Relaxed structures: R-3m CdCl2(0001) on Fm-3m CaF2(111)

1 cell of CdCl2(0001) on 1 of CaF2(111), with [11-20] along [10-1]; the film is strained by −0.1% and −0.1% in the plane and +0.4% along its normal. The learned potential PET-MAD placed the film on the substrate, for up to three pairs of terminations. DFT then relaxed up to 6 Å on each side of the interface, with the rest of the substrate held and the rest of the film rigid, and the same atoms of each slab alone.

The interface (6 Ca, 4 Cd, 8 Cl and 12 F atoms), relaxed in r2SCAN+rVV10:
30
Lattice="3.8374 0 0 -1.9187 3.3233 0 0 0 53.76" pbc="T T F"
F 0.004 0.002 6.877
Ca 1.921 1.106 7.686
F 0.004 2.216 8.476
F 1.919 1.107 10.019
Ca -0.004 2.215 10.803
F 1.919 3.322 11.591
F 0 2.216 13.162
Ca 0 0 13.945
F 1.919 1.108 14.729
F 0 0 16.295
Ca 1.919 1.108 17.079
F 0 2.216 17.862
F 1.919 1.107 19.429
Ca 0 2.215 20.21
F -1.918 3.322 20.998
F 0.001 2.214 22.546
Ca 1.919 3.321 23.328
F 1.919 1.105 24.125
Cl 0.001 0.002 26.527
Cd 1.92 1.11 27.941
Cl 0.002 2.217 29.378
Cl 1.933 1.113 32.33
Cd 0.014 2.221 33.774
Cl 0.014 0.005 35.219
Cl 0.014 2.221 38.142
Cd 0.014 0.005 39.587
Cl 1.933 1.113 41.031
Cl 0.008 0.001 43.995
Cd 1.928 1.109 45.432
Cl 0.009 2.216 46.876

The strained slab of R-3m CdCl2(0001) alone (4 Cd and 8 Cl atoms), relaxed in r2SCAN+rVV10:
12
Lattice="3.8374 0 0 -1.9187 3.3233 0 0 0 33.6" pbc="T T F"
Cl 0.011 0.004 6.605
Cd 1.93 1.112 8.049
Cl 0.013 2.219 9.487
Cl 1.937 1.114 12.449
Cd 0.018 2.222 13.893
Cl 0.018 0.007 15.338
Cl 0.018 2.222 18.261
Cd 0.018 0.007 19.706
Cl 1.937 1.114 21.15
Cl 0.012 0.003 24.114
Cd 1.932 1.111 25.551
Cl 0.013 2.217 26.995
